Relaxed structures: In0.625Ga0.375As/In0.3125Al0.1875Ga0.5As0.5625P0.4375 on In0.375Al0.625As(001)

Each layer is strained to the substrate's lattice, and an alloy is one quasirandom cell.

Bulk In0.3125Al0.1875Ga0.5As0.5625P0.4375, strained in its (001) plane (3 Al, 9 As, 8 Ga, 5 In and 7 P atoms), relaxed in r2SCAN+rVV10:
32
Lattice="8.235 0 0 0 8.235 0 0 0 11.1278" pbc="T T T"
Ga 4.068 4.124 0.697
In 0.044 4.158 0.654
Ga 0 8.181 0.685
Ga 4.117 8.222 0.719
P 2.052 0.071 1.968
P 6.183 8.127 1.97
P 2.149 4.039 2.103
As 6.088 4.239 2.106
Al 2.076 2.006 3.364
In 6.17 1.973 3.426
In 2.077 6.227 3.45
Ga 6.161 6.293 3.487
As 0.123 1.95 4.843
P 8.149 6.293 4.837
As 4.005 1.94 4.875
P 4.205 6.303 4.865
In 8.234 4.164 6.241
In 4.12 4.172 6.264
Al 0.047 8.187 6.277
Ga 4.068 8.179 6.303
P 2.059 8.195 7.637
As 6.171 8.227 7.637
As 2.048 4.143 7.837
As 6.187 4.127 7.836
Al 2.07 1.955 9.019
Ga 6.162 2.005 9.074
Ga 6.204 6.233 9.123
Ga 2.024 6.275 9.077
As 0.004 1.934 10.378
P 0.022 6.294 10.384
As 4.113 2.03 10.452
As 4.088 6.199 10.454

A superlattice of the two layers (4 Al, 36 As, 19 Ga, 25 In and 12 P atoms), relaxed in r2SCAN:
96
Lattice="8.235 0 0 0 8.235 0 0 0 34.7819" pbc="T T T"
In 0.007 4.16 0.715
Ga 4.117 4.164 0.677
In 0.016 8.187 0.731
In 4.102 8.193 0.783
As 6.063 4.112 2.151
As 2.178 4.166 2.184
As 6.193 0.007 2.304
As 2.044 8.208 2.357
In 2.102 2.12 3.823
In 6.141 2.11 3.809
In 6.14 6.128 3.799
In 2.102 6.129 3.899
As 8.221 2.176 5.357
As 8.2 6.066 5.378
As 4.14 2.062 5.471
As 4.163 6.177 5.493
Ga 4.165 0.006 6.848
In 8.189 0.009 6.827
Ga 4.155 4.114 6.836
Ga 8.188 4.116 6.827
As 2.052 4.117 8.103
As 2.163 0.003 8.217
As 6.171 4.114 8.281
As 6.072 0.005 8.397
In 2.091 2.102 9.731
Ga 6.139 2.102 9.73
In 2.091 6.136 9.727
Ga 6.138 6.136 9.728
As 8.132 2.063 11.135
As 8.135 6.174 11.135
As 4.218 2.184 11.247
As 4.214 6.055 11.249
In 4.163 0.004 12.68
In 8.181 0.002 12.718
In 8.203 4.118 12.726
Ga 4.172 4.117 12.752
As 2.075 0.02 14.209
As 2.16 4.103 14.169
As 6.093 4.128 14.262
As 6.151 8.229 14.327
In 2.105 2.063 15.82
In 2.103 6.178 15.757
In 6.138 2.076 15.856
In 6.132 6.163 15.887
As 0.045 6.249 17.341
As 0.005 1.987 17.366
As 4.121 2.074 17.494
As 4.066 6.163 17.472
In 0.048 4.126 18.846
Ga 0.009 8.223 18.776
Ga 4.109 8.225 18.82
Ga 4.069 4.129 18.867
P 2.052 0.085 20.078
P 6.184 8.133 20.067
P 2.158 4.039 20.266
As 6.085 4.241 20.266
Al 2.083 2.002 21.496
In 6.163 1.96 21.551
In 2.072 6.245 21.571
Ga 6.163 6.307 21.607
As 0.121 1.945 22.953
As 4.007 1.937 23
P 4.204 6.309 22.976
P 8.148 6.299 22.951
In 8.233 4.162 24.344
In 4.121 4.176 24.375
Al 0.047 8.189 24.383
Ga 4.068 8.177 24.411
P 2.057 8.194 25.728
As 6.174 8.226 25.728
As 2.044 4.141 25.942
As 6.192 4.126 25.942
Al 2.068 1.943 27.109
Ga 6.165 1.994 27.166
Ga 6.211 6.242 27.214
Ga 2.021 6.284 27.169
As 0.006 1.907 28.469
As 4.112 2.01 28.526
As 4.089 6.209 28.526
P 0.024 6.309 28.476
In 0.051 4.151 29.821
Ga 4.066 4.118 29.852
Ga -0.001 8.174 29.94
Ga 4.118 8.215 29.944
P 2.072 0.062 31.221
P 2.156 4.035 31.241
As 6.085 4.226 31.229
P 6.163 8.114 31.228
Al 2.098 2.051 32.549
In 6.152 2.016 32.613
In 2.096 6.17 32.65
Ga 6.132 6.21 32.676
As 0.127 2.05 33.976
P 8.137 6.18 33.968
As 4.005 2.12 34.087
P 4.206 6.114 34.095
